Relaxed crystal structures

AgCr5S8 (P21/m), relaxed in r2SCAN:
{"group": "P2_1/m", "cell": {"a": 5.951, "b": 6.94, "c": 12.463, "beta": 96.96}, "sites": [["Ag", "2e", 0.3522, 0.25, 0.5307], ["Cr", "2a", 0, 0, 0], ["Cr", "2e", 0.459, 0.25, 0.7799], ["Cr", "2e", 0.5435, 0.25, 0.2221], ["Cr", "4f", 0.0782, 0.5019, 0.2346], ["S", "2e", 0.1294, 0.25, 0.8859], ["S", "2e", 0.258, 0.25, 0.3374], ["S", "2e", 0.7436, 0.25, 0.6596], ["S", "2e", 0.8705, 0.25, 0.115], ["S", "4f", 0.2518, -0.0006, 0.6763], ["S", "4f", 0.3579, 0.0008, 0.1116]]}

AgCr(SO4)2 (C2/m), relaxed in r2SCAN:
{"group": "C2/m", "cell": {"a": 7.998, "b": 5.155, "c": 7.248, "beta": 91.17}, "sites": [["Ag", "2a", 0, 0, 0], ["Cr", "2c", 0, 0, 0.5], ["S", "4i", 0.3595, 0, 0.7135], ["O", "4i", 0.2394, 0, 0.556], ["O", "4i", 0.2855, 0, 0.8933], ["O", "8j", 0.0308, 0.2654, 0.3048]]}

CsCr5S8 (C2/m), relaxed in r2SCAN:
{"group": "C2/m", "cell": {"a": 18.07, "b": 3.516, "c": 8.819, "beta": 105.23}, "sites": [["Cs", "2a", 0, 0, 0], ["Cr", "2d", 0, 0.5, 0.5], ["Cr", "4i", 0.1617, 0, 0.4847], ["Cr", "4i", 0.2055, 0, 0.833], ["S", "4i", 0.0762, 0, 0.6494], ["S", "4i", 0.2597, 0, 0.3403], ["S", "4i", 0.3269, 0, 0.0164], ["S", "4i", 0.4106, 0, 0.6599]]}

CrSI (Pmmn), relaxed in r2SCAN:
{"group": "Pmmn", "origin": 2, "cell": {"a": 3.705, "b": 4.734, "c": 9.21}, "sites": [["Cr", "2a", 0.25, 0.25, 0.1087], ["S", "2b", 0.25, 0.75, 0.0603], ["I", "2b", 0.25, 0.75, 0.6756]]}

Ag2CrF8 (P21/c), relaxed in r2SCAN:
{"group": "P2_1/c", "cell": {"a": 5.173, "b": 13.471, "c": 5.472, "beta": 116.81}, "sites": [["Cr", "2a", 0, 0, 0], ["Ag", "4e", -0.2788, 0.1433, 0.375], ["F", "4e", 0.182, 0.1139, 0.1399], ["F", "4e", 0.2038, -0.0111, 0.7923], ["F", "4e", 0.7163, 0.0666, 0.7162], ["F", "4e", 0.6801, 0.2289, 0.0534]]}
